Relaxed structures: Pmmn Cu3Sn(100) on P42/mnm MoO2(100)

1 cell of Cu3Sn(100) on 2 of MoO2(100), with [001] along [010]; the film is strained by +3.3% and −0.9% in the plane and −0.9% along its normal. The learned potential PET-MAD placed the film on the substrate, for up to three pairs of terminations. DFT then relaxed up to 6 Å on each side of the interface, with the rest of the substrate held and the rest of the film rigid, and the same atoms of each slab alone.

The interface (18 Cu, 10 Mo, 20 O and 6 Sn atoms), relaxed in r2SCAN+rVV10:
54
Lattice="0 4.912 0 -5.4114 0 0 0 0 38.4" pbc="T T F"
O -4.064 0.172 6.833
O -1.359 0.172 6.833
Mo -2.71 0.019 8.173
Mo -0.004 0.019 8.173
O -4.06 3.776 9.045
O -1.354 3.776 9.045
O -5.411 1.397 9.416
O -2.705 1.397 9.416
Mo -4.059 2.443 10.589
Mo -1.354 2.443 10.589
O -2.707 3.531 11.593
O -0.001 3.531 11.593
O -4.058 1.068 11.914
O -1.353 1.068 11.914
Mo -2.706 0 13.005
Mo 0 0 13.005
O -1.34 3.836 14.029
O -4.084 3.828 14.059
O -5.392 1.341 14.376
O -2.72 1.425 14.449
Mo -1.218 2.48 15.42
Mo -4.196 2.446 15.493
O -2.679 3.54 16.393
O -0.018 3.623 16.543
O -1.413 1.161 16.821
O -4.143 1.123 17.037
Mo -2.649 4.8 17.768
Mo -0.254 0.04 17.951
O -1.474 3.742 18.942
O -4.062 4.16 18.94
Sn -0.203 1.357 20.627
Cu -4.168 3.679 20.815
Cu -2.886 1.478 20.949
Cu -1.548 3.708 20.868
Cu -0.167 4.53 22.816
Cu -4.304 2.243 22.871
Cu -1.483 2.235 22.896
Sn -2.886 4.669 22.944
Sn -0.178 1.249 25.027
Cu -2.888 1.585 24.955
Cu -4.296 3.716 24.995
Cu -1.478 3.718 24.997
Cu -4.215 2.242 27.111
Cu -1.562 2.245 27.11
Cu -0.182 4.417 27.12
Sn -2.887 4.7 27.07
Sn -0.181 1.293 29.218
Cu -2.886 1.462 29.193
Cu -4.194 3.773 29.209
Cu -1.579 3.776 29.21
Cu -4.18 2.26 31.236
Cu -1.597 2.264 31.237
Cu -0.18 4.426 31.253
Sn -2.89 4.704 31.566

The strained slab of Pmmn Cu3Sn(100) alone (18 Cu and 6 Sn atoms), relaxed in r2SCAN+rVV10:
24
Lattice="0 4.912 0 -5.4114 0 0 0 0 25.6" pbc="T T F"
Sn -0.157 1.312 7.287
Cu -2.863 1.589 7.577
Cu -4.258 3.746 7.593
Cu -1.467 3.746 7.594
Cu -4.268 2.236 9.63
Cu -1.457 2.236 9.63
Cu -0.157 4.552 9.632
Sn -2.863 4.738 9.618
Cu -2.863 1.605 11.721
Cu -4.248 3.755 11.723
Cu -1.478 3.755 11.722
Sn -0.158 1.291 11.791
Sn -2.863 4.742 13.815
Cu -4.191 2.284 13.855
Cu -1.538 2.287 13.854
Cu -0.158 4.459 13.864
Cu -2.862 1.504 15.938
Sn -0.157 1.335 15.962
Cu -4.171 3.815 15.953
Cu -1.555 3.818 15.954
Cu -4.156 2.302 17.981
Cu -1.573 2.306 17.982
Cu -0.156 4.468 17.997
Sn -2.866 4.746 18.311
